Relaxed structures from a DFT study of a Si dangling bond (backed by three Si) near the interface of SiO2 on Si0.75Ge0.25(001) strained to Si

They can include metastable forms and reference structures, such as a clean host or a free molecule. Learned potentials proposed many of the starting structures, and made any amorphous part.

A reaction's end (Ge20H8NO69Si113, net moment 1 μB), relaxed in HSE06:
211
Lattice="10.8886 0 0 0 10.8886 0 0.5327 0.1803 30.2467" pbc="T T T"
O 8.342 2.714 0.236
O 2.84 8.189 0.15
Si 4.433 4.131 0.65
Si 1.687 7.096 0.618
Si 1.305 1.285 0.744
Si 3.937 9.313 0.68
Si 7.265 1.583 0.776
Si 9.466 3.752 0.861
Si 9.262 9.193 0.905
Si 7.574 7.527 1.021
Si 2.852 5.43 1.861
Si 2.843 0.046 1.991
Si 8.373 5.523 1.969
Si 0.168 8.2 2.029
Si 5.578 8.249 2.019
Si 5.706 2.788 2.061
Si 8.303 0.02 2.155
Si 0.068 2.601 2.202
Si 4.23 1.427 3.33
Si 1.535 4.072 3.317
Si 4.218 6.79 3.294
Si 7.031 4.171 3.4
Si 9.714 6.826 3.394
Si 1.523 9.561 3.387
Si 6.879 9.583 3.455
Si 9.628 1.316 3.57
Si 2.896 2.773 4.711
Si 2.906 8.182 4.686
Si 8.317 8.2 4.712
Ge 5.516 0.055 4.808
Si 8.327 2.795 4.799
Ge 0.164 5.411 4.756
Ge 5.558 5.455 4.754
Ge 0.141 10.826 4.855
Ge 1.551 6.842 6.137
Ge 1.539 1.41 6.156
Ge 6.945 1.439 6.187
Si 4.206 4.087 6.162
Si 9.684 4.081 6.195
Ge 6.966 6.857 6.155
Si 4.177 9.517 6.16
Si 9.622 9.482 6.2
Si 8.321 5.443 7.525
Si 2.884 5.454 7.54
Si 5.559 8.207 7.533
Si 11.015 8.16 7.531
Si 2.858 10.884 7.536
Si 8.306 10.899 7.541
Si 0.14 2.737 7.559
Si 5.557 2.774 7.557
Si 4.196 1.393 8.87
Si 9.648 1.381 8.91
Si 1.529 4.078 8.89
Si 6.964 4.096 8.897
Si 4.214 6.843 8.905
Si 9.662 6.805 8.882
Si 1.489 9.521 8.881
Si 6.933 9.547 8.891
Si 8.306 8.174 10.215
Si 2.892 2.748 10.265
Si 8.308 2.754 10.285
Ge 5.582 5.449 10.283
Ge 11.014 5.412 10.264
Si 2.858 8.209 10.268
Ge 5.535 10.918 10.264
Ge 11.002 10.866 10.286
Si 9.603 9.481 11.64
Ge 1.54 1.377 11.669
Ge 6.899 1.424 11.7
Si 4.226 4.075 11.685
Si 9.662 4.072 11.694
Ge 1.521 6.801 11.67
Ge 6.983 6.843 11.689
Si 4.17 9.576 11.673
Si 11.042 2.724 13.032
Si 10.94 8.114 13
Si 5.556 8.244 12.985
Si 8.231 10.825 12.979
Si 2.919 5.436 13.058
Si 8.339 5.437 13.082
Si 2.863 10.909 13.125
Si 5.537 2.788 13.153
Si 9.615 1.294 14.235
Si 1.424 9.44 14.306
Si 1.558 4.059 14.388
Si 4.27 6.894 14.358
Si 6.877 9.531 14.414
Si 4.183 1.424 14.55
Si 6.979 4.14 14.485
Si 9.644 6.808 14.482
Si 10.895 10.756 15.573
Si 8.374 2.653 15.674
Si 2.808 8.162 15.687
Ge 11.092 5.416 15.786
Ge 5.771 5.745 15.825
Si 8.259 8.217 15.788
Si 3.016 2.976 15.929
Ge 5.578 10.919 15.891
O 1.06 0.877 16.316
Si 10.071 3.627 16.948
Si 7.301 1.169 17.128
Si 4.202 4.605 17.059
Si 1.813 6.574 17.098
Si 3.959 9.61 17.085
Si 9.407 9.756 17.067
Si 0.8 2.019 17.431
O 2.306 2.631 17.426
Ge 6.932 7.178 17.493
O 3.026 5.61 17.628
O 8.368 10.911 17.625
H 3.031 10.532 17.793
O 5.021 3.987 18.325
H 9.632 4.005 18.303
O 6.807 2.026 18.427
O 1.094 7.212 18.412
O 9.988 8.964 18.383
Si 5.333 8.562 18.609
O 11.189 1.257 18.769
Si 6.314 3.414 19.088
Si 10.629 7.68 19.141
O 7.54 4.481 19.157
O 9.586 6.429 19.192
Si 8.008 6.032 19.375
O 5.92 9.856 19.456
O 4.759 7.539 19.769
Si 10.906 1.266 20.35
O 5.821 3.114 20.583
O 11.049 8.163 20.627
O 9.319 1.202 20.723
O 0.648 2.628 20.909
Si 5.627 10.416 20.947
O 4.634 0.795 21.012
O 7.751 6.332 20.969
O 0.688 10.804 20.959
O 3.24 2.977 21.248
Si 4.701 2.351 21.448
Si 4.571 7.68 21.373
O 1.581 4.982 21.639
Si 10.924 9.458 21.58
O 7.027 10.903 21.562
O 3.051 7.271 21.734
Si 8.582 0.257 21.822
Si 1.767 3.362 21.797
O 4.928 9.21 21.783
O 9.342 9.72 21.826
O 5.537 6.698 22.21
Si 7.029 6.122 22.403
Si 2.321 6.088 22.553
O 6.991 4.565 22.869
O 5.211 2.537 22.976
O 0.763 9.183 22.987
O 8.727 0.94 23.272
O 1.504 2.84 23.299
O 3.45 5.253 23.356
O 7.734 6.963 23.602
O 1.325 6.72 23.651
Si 6.204 3.502 23.812
H 1.969 3.234 24.04
Si 0.666 8.097 24.169
O 10.026 7.795 24.525
Si 8.082 1.202 24.714
O 7.203 2.557 24.659
O 5.335 4.354 24.881
Si 3.913 5.103 24.88
Si 8.597 7.231 24.938
O 7.174 10.802 25.155
O 1.391 8.663 25.478
O 2.754 4.187 25.556
O 4.044 6.555 25.561
O 9.313 1.425 25.735
O 8.769 5.825 25.746
O 7.937 8.357 25.922
O 5.428 8.823 25.968
Si 6.867 9.561 26.15
H 2.832 10.622 26.17
O 0.756 2.673 26.391
Si 4.526 7.647 26.645
Si 2.135 9.437 26.682
Si 10.157 2.204 26.86
Si 2.017 3.568 26.852
O 9.358 3.586 27.195
Si 8.988 5.155 27.199
O 3.234 8.378 27.283
O 3.084 2.628 27.612
O 5.285 4.102 27.626
O 5.402 6.808 27.745
O 6.918 10.181 27.661
O 1.583 4.802 27.787
O 1.051 9.905 27.79
O 5.322 1.416 28.013
O 7.592 5.352 28.01
O 10.14 6.012 27.982
O 10.338 1.15 28.079
Si 4.54 2.803 28.278
Si 5.995 5.391 28.293
Si 6.154 0.236 28.755
Si 0.577 5.527 28.819
Si 11.032 10.764 28.82
H 8.05 6.911 28.915
H 8.406 8.518 29.002
H 6.846 8.001 29.145
N 7.808 7.78 29.388
O 1.387 6.724 29.536
O 9.935 9.764 29.505
O 5.165 10.145 29.575
O 7.229 0.956 29.708
O 4.423 3.155 29.846
O 10.94 4.437 29.868
O 5.796 5.361 29.9
H 2.384 2.44 30.047
O 1.01 0.382 30.069

A reaction's end (Ge20H8NO69Si113, net moment 1 μB), relaxed in HSE06:
211
Lattice="10.8886 0 0 0 10.8886 0 0.5327 0.1803 30.2467" pbc="T T T"
H 1.959 2.475 0.065
O 2.793 8.195 0.132
O 8.339 2.691 0.236
Si 4.447 4.118 0.637
Si 1.678 7.078 0.622
Si 3.87 9.333 0.65
Si 1.351 1.355 0.781
Si 7.262 1.555 0.751
Si 9.471 3.729 0.841
Si 7.859 7.477 0.797
Si 9.414 9.194 0.798
H 5.966 7.072 1.292
Si 2.823 5.389 1.86
Si 8.406 5.511 1.944
Si 2.828 0.051 2.021
Si 5.717 2.772 2.057
Si 0.213 8.201 2.06
Si 5.349 8.188 2.092
Si 8.318 10.839 2.074
Si 10.903 2.559 2.223
Si 4.251 1.404 3.337
Si 1.504 4.03 3.319
Si 6.909 9.457 3.337
Si 7.013 4.191 3.382
Si 4.055 6.755 3.404
Si 9.731 6.805 3.384
Si 1.519 9.569 3.432
Si 9.559 1.271 3.561
Si 2.888 2.74 4.717
Si 8.313 8.146 4.711
Ge 5.544 10.853 4.742
Si 8.283 2.778 4.795
Ge 0.154 5.387 4.761
Ge 5.523 5.444 4.759
Si 2.819 8.172 4.791
Ge 0.097 10.823 4.866
Ge 1.516 1.391 6.16
Ge 6.913 1.389 6.165
Si 4.186 4.064 6.169
Si 9.661 4.054 6.187
Ge 1.483 6.808 6.199
Ge 6.939 6.832 6.159
Si 4.181 9.503 6.169
Si 9.59 9.461 6.204
Si 8.298 5.417 7.526
Si 5.55 8.188 7.548
Si 2.845 10.867 7.537
Si 8.283 10.883 7.546
Si 5.533 2.731 7.551
Si 11.012 2.722 7.564
Si 2.866 5.431 7.56
Si 10.961 8.141 7.568
Si 4.17 1.375 8.882
Si 9.632 1.363 8.914
Si 1.507 4.058 8.905
Si 6.942 4.062 8.891
Si 4.2 6.823 8.915
Si 9.62 6.779 8.906
Si 1.471 9.502 8.884
Si 6.915 9.533 8.905
Si 8.278 8.157 10.234
Si 2.871 2.73 10.279
Si 8.292 2.735 10.288
Ge 5.568 5.423 10.284
Ge 10.993 5.396 10.276
Si 2.84 8.191 10.274
Ge 5.514 10.903 10.273
Ge 10.989 10.85 10.29
Si 9.589 9.465 11.644
Ge 1.522 1.359 11.68
Ge 6.882 1.41 11.703
Si 4.21 4.06 11.691
Si 9.643 4.054 11.701
Ge 1.504 6.786 11.675
Ge 6.959 6.821 11.7
Si 4.151 9.559 11.68
Si 11.026 2.71 13.039
Si 10.926 8.101 13.005
Si 5.537 8.227 12.992
Si 8.215 10.812 12.98
Si 2.905 5.423 13.062
Si 8.324 5.422 13.09
Si 2.848 10.894 13.132
Si 5.524 2.776 13.158
Si 9.597 1.28 14.237
Si 1.41 9.425 14.313
Si 1.543 4.047 14.392
Si 4.254 6.879 14.366
Si 6.864 9.519 14.416
Si 6.964 4.129 14.492
Si 9.631 6.796 14.485
Si 4.171 1.411 14.552
Si 10.884 10.748 15.573
Si 8.363 2.643 15.677
Si 2.796 8.151 15.693
Ge 11.081 5.406 15.79
Ge 5.761 5.738 15.832
Si 8.251 8.21 15.788
Si 3.008 2.966 15.929
Ge 5.567 10.908 15.894
O 1.053 0.878 16.297
Si 10.06 3.616 16.95
Si 7.29 1.16 17.131
Si 4.194 4.595 17.064
Si 1.804 6.563 17.102
Si 3.947 9.603 17.087
Si 9.399 9.749 17.069
Si 0.793 2.01 17.424
O 2.299 2.622 17.424
Ge 6.925 7.177 17.493
O 3.014 5.596 17.629
O 8.356 10.9 17.625
H 3.016 10.528 17.787
O 5.012 3.976 18.327
H 9.619 3.992 18.304
O 6.802 2.022 18.426
O 1.088 7.206 18.412
O 9.979 8.954 18.38
Si 5.327 8.563 18.61
O 11.182 1.238 18.753
Si 6.31 3.41 19.091
Si 10.621 7.672 19.141
O 7.532 4.482 19.151
O 9.582 6.418 19.179
Si 8.003 6.031 19.374
O 5.914 9.858 19.45
O 4.759 7.534 19.764
Si 10.911 1.255 20.338
O 5.826 3.11 20.585
O 11.038 8.155 20.624
O 9.325 1.192 20.709
O 0.66 2.618 20.886
Si 5.633 10.412 20.949
O 0.697 10.794 20.94
O 4.645 0.793 21.023
O 7.75 6.347 20.96
O 3.247 2.966 21.243
Si 4.569 7.674 21.37
Si 4.709 2.35 21.457
O 1.59 4.971 21.617
Si 10.935 9.454 21.577
O 7.039 10.887 21.555
O 3.049 7.264 21.721
Si 8.591 0.258 21.822
Si 1.772 3.353 21.785
O 4.929 9.204 21.777
O 9.358 9.724 21.841
O 5.536 6.693 22.202
Si 7.034 6.133 22.402
Si 2.324 6.076 22.539
O 7.005 4.572 22.849
O 5.219 2.55 22.981
O 0.797 9.176 22.968
O 8.731 0.965 23.257
O 1.499 2.833 23.285
O 3.455 5.246 23.343
O 1.318 6.701 23.627
O 7.729 6.979 23.597
Si 6.217 3.522 23.806
H 1.956 3.226 24.031
Si 0.675 8.085 24.146
O 10.03 7.804 24.478
Si 8.096 1.229 24.706
O 7.218 2.584 24.652
O 5.356 4.386 24.868
Si 3.929 5.122 24.869
Si 8.603 7.261 24.93
O 7.182 10.836 25.143
O 4.049 6.582 25.53
O 1.405 8.634 25.456
O 2.785 4.203 25.559
O 9.333 1.464 25.714
O 8.765 5.874 25.758
O 7.97 8.412 25.893
O 5.455 8.82 25.915
H 2.923 10.593 25.963
Si 6.875 9.585 26.127
O 0.771 2.726 26.346
Si 4.549 7.663 26.618
Si 2.201 9.474 26.579
Si 10.171 2.271 26.825
Si 2.032 3.598 26.849
O 9.373 3.64 27.169
Si 8.975 5.211 27.219
O 3.27 8.428 27.246
O 3.074 2.648 27.634
O 5.268 4.137 27.628
O 6.882 10.197 27.636
O 5.391 6.821 27.733
O 1.155 10.058 27.66
O 1.6 4.827 27.791
O 5.319 1.427 27.975
O 7.583 5.336 28.013
O 10.156 6.035 27.984
O 10.37 1.236 28.055
Si 4.552 2.818 28.258
Si 6.01 5.422 28.295
Si 6.127 0.237 28.734
Si 11.171 10.886 28.735
Si 0.569 5.528 28.815
H 8.107 8.488 28.856
H 6.665 7.768 29.317
O 10.151 9.865 29.469
O 1.368 6.717 29.56
N 7.605 8 29.58
O 5.103 10.199 29.582
O 7.201 0.96 29.688
O 4.482 3.122 29.842
O 1.234 0.553 29.898
O 10.95 4.412 29.857
O 5.769 5.373 29.903
